Relaxed surfaces of GaVO4 (Cmcm)

Miller indices refer to the conventional cell with roughly a = 5.5 Å, b = 8.2 Å, c = 6.1 Å. A slab's termination, or an adsorbate's site, needn't be the most stable one. Unless it was free, the lattice is the bulk crystal's, which may come from another functional.

A (112) slab (10 Ga, 40 O and 10 V atoms), relaxed in r2SCAN:
60
Lattice="4.9552 0 0 -1.3208 11.0096 0 0 0 26.1366" pbc="T T F"
O 0.195 1.223 6.932
O 3.288 3.542 6.906
O 3.341 6.393 7.338
O -0.668 9.142 7.399
V -0.297 2.796 7.559
O 0.815 4.101 7.67
Ga 2.424 4.915 7.884
Ga -1.255 10.749 7.985
V -0.772 7.613 8.229
O 1.977 10.338 8.625
O 0.794 7.131 8.724
O 4.134 2.326 9.079
O 3.319 7.885 9.631
O 0.849 0.06 9.725
O 2.47 5.209 9.797
V 1.195 10.458 10.106
O 1.61 2.589 10.161
Ga 1.756 7.109 10.383
Ga -0.009 1.629 10.644
V 2.45 3.797 10.903
O 3.329 0.556 11.004
O 1.212 8.986 11.077
O 0.212 6.31 11.244
O 4.077 3.278 11.411
O 1.606 4.159 12.266
O 2.687 7.173 12.252
O 0.612 1.432 12.482
V -0.621 6.615 12.639
O 3.419 9.797 12.68
Ga 0 3.289 13.068
Ga 1.817 8.793 13.068
O 0.215 7.79 13.456
V -0.7 10.972 13.498
O -0.612 5.146 13.655
O 3.349 2.418 13.871
O 0.947 10.414 13.885
O 0.878 3.299 14.725
O 4.743 0.267 14.893
O 1.626 6.021 15.133
O 2.422 8.601 15.06
V 2.506 2.78 15.234
Ga 0.009 4.948 15.493
Ga 1.878 10.477 15.753
O 3.345 3.988 15.976
V 2.439 7.129 16.031
O 2.485 1.368 16.34
O 4.106 6.517 16.412
O 0.315 9.702 16.505
O 0.821 4.251 17.058
O 2.841 10.455 17.413
O 1.658 7.249 17.512
V -0.549 9.974 17.908
Ga -0.066 6.837 18.151
Ga 2.532 1.663 18.253
O 4.141 2.476 18.466
V 0.297 3.781 18.577
O -0.653 8.444 18.737
O 1.614 0.184 18.798
O 1.668 3.035 19.231
O -0.195 5.354 19.204

A (011) slab (10 Ga, 40 O and 10 V atoms), relaxed in r2SCAN:
60
Lattice="5.5766 0 0 0 10.1648 0 0 0 26.5123" pbc="T T F"
O 0 1.164 7.062
O 0 6.332 7.312
O 1.402 8.894 7.416
O 4.175 8.894 7.416
V 0 8.029 7.862
Ga 2.788 9.655 8.424
Ga 0 5.033 8.544
V 0 1.522 8.586
O 0 3.254 8.682
O 1.522 0.811 9.306
O 4.054 0.811 9.306
O 0 7.944 9.536
O 2.788 3.24 9.777
O 1.315 5.595 9.809
O 4.262 5.595 9.809
O 2.788 8.278 9.758
V 2.788 4.78 10.357
Ga 2.788 1.524 10.687
Ga 0 6.636 10.924
V 2.788 8.422 11.392
O 2.788 10.037 11.727
O 2.788 4.759 12.007
O 1.315 7.627 12.01
O 4.262 7.627 12.01
O 1.485 2.275 12.073
O 4.091 2.275 12.073
O 0 5.149 12.196
O 0 10.053 12.185
V 0 1.471 12.656
Ga 2.788 3.301 13.256
Ga 0 8.384 13.256
V 0 5.132 13.857
O 0 1.454 14.316
O 0 6.715 14.327
O 1.485 4.328 14.44
O 4.091 4.328 14.44
O 2.788 1.844 14.505
O 1.315 9.141 14.502
O 4.262 9.141 14.502
O 2.788 6.731 14.785
V 2.788 8.345 15.121
Ga 0 10.132 15.588
Ga 2.788 5.078 15.826
V 2.788 1.823 16.155
O 1.315 1.008 16.703
O 4.262 1.008 16.703
O 2.788 3.363 16.736
O 2.788 8.49 16.754
O 0 8.823 16.977
O 1.522 5.792 17.206
O 4.054 5.792 17.206
O 0 3.349 17.831
V 0 5.081 17.926
Ga 0 1.57 17.969
Ga 2.788 7.113 18.088
V 0 8.739 18.65
O 1.402 7.874 19.096
O 4.175 7.874 19.096
O 0 0.271 19.2
O 0 5.439 19.45

A (010) slab (6 Ga, 24 O and 6 V atoms), relaxed in r2SCAN:
36
Lattice="5.5766 0 0 0 6.0171 0 0 0 26.8487" pbc="T T F"
O 1.439 4.427 7.35
O 4.137 4.427 7.35
Ga 0 4.427 8.4
V 2.788 4.427 8.397
O 0 2.843 9.377
O 2.788 3.1 9.447
O 2.788 5.755 9.448
O 0 6.012 9.377
V 0 1.419 10.249
O 1.459 1.419 11.23
O 4.117 1.419 11.23
Ga 2.788 2.942 11.345
Ga 2.788 5.913 11.344
O 1.471 4.427 11.558
O 4.106 4.427 11.558
V 0 4.427 12.571
O 2.788 0.094 13.293
O 2.788 2.744 13.294
O 0 3.103 13.556
O 0 5.753 13.555
V 2.788 1.419 14.277
O 1.317 1.419 15.29
O 4.259 1.419 15.29
Ga 0 2.904 15.504
Ga 0 5.951 15.504
O 1.329 4.428 15.619
O 4.247 4.428 15.619
V 2.788 4.427 16.599
O 0 0.091 17.401
O 0 2.746 17.401
O 2.788 3.003 17.472
O 2.788 5.851 17.472
Ga 2.788 1.419 18.449
V 0 1.419 18.452
O 1.349 1.419 19.498
O 4.227 1.419 19.498

A (111) slab (12 Ga, 48 O and 12 V atoms), relaxed in r2SCAN:
72
Lattice="4.9552 0 0 -1.3208 15.1601 0 0 0 25.5698" pbc="T T F"
O 4.031 2.418 7.265
O 1.009 11.413 7.44
O 0.352 14.861 7.411
Ga 0.368 13.096 7.718
O 0.586 4.707 8.132
O 0.024 8.833 8.152
O 3.55 12.641 8.221
V 4.663 3.139 8.516
V 0.95 10.161 8.657
O 2.534 6.682 8.871
Ga 1.568 0.363 9.106
O 1.071 2.173 9.171
Ga 3.69 8.048 9.283
O 2.558 9.67 9.305
V 1.231 5.699 9.396
O 1.211 13.56 9.411
V 2.891 13.315 9.605
O 3.503 3.329 9.741
O 0.033 6.717 9.832
O 0.132 10.784 9.947
O 3.622 14.784 9.879
O 2.436 0.85 10.825
Ga 2.019 2.796 10.808
O 1.418 4.703 10.847
Ga 3.489 10.379 11.033
O 3.035 12.234 11.006
O 4.027 8.573 11.129
O 0.293 2.336 11.806
O 1.89 9.848 12.016
O 0.306 13.571 12.01
O 3.36 6.017 12.088
V 1.165 14.95 12.286
V 4.16 7.413 12.496
O 2.771 3.357 12.572
O -0.498 10.987 12.733
Ga 1.817 5.192 12.785
Ga 3.634 12.772 12.785
O 2.811 14.557 12.837
O 0.863 7.027 12.998
V 4.43 2.971 13.074
V 1.149 10.594 13.284
O 0.275 4.367 13.482
O 1.744 0.536 13.554
O 2.007 11.972 13.56
O 3.341 8.048 13.764
O 4.563 1.811 14.441
Ga 0.145 0.004 14.536
O -0.721 13.309 14.564
O 2.217 5.681 14.722
O 1.199 9.534 14.745
Ga 1.615 7.588 14.762
O 2.182 14.759 15.623
O 3.601 3.666 15.737
O 3.647 10.759 15.69
O 0.132 7.054 15.828
V -0.577 12.229 15.965
V 2.403 4.685 16.174
O 1.102 11.984 16.159
O 1.076 0.714 16.265
Ga -0.056 2.335 16.286
O 2.563 8.211 16.399
Ga 2.067 10.021 16.464
O 1.1 3.702 16.699
V 2.684 0.222 16.913
V 3.927 7.245 17.054
O 3.719 12.903 17.349
O 3.61 1.55 17.418
O 3.048 5.677 17.437
Ga 1.946 12.448 17.852
O 1.304 14.131 18.13
O 1.961 10.683 18.159
O -0.397 7.965 18.305
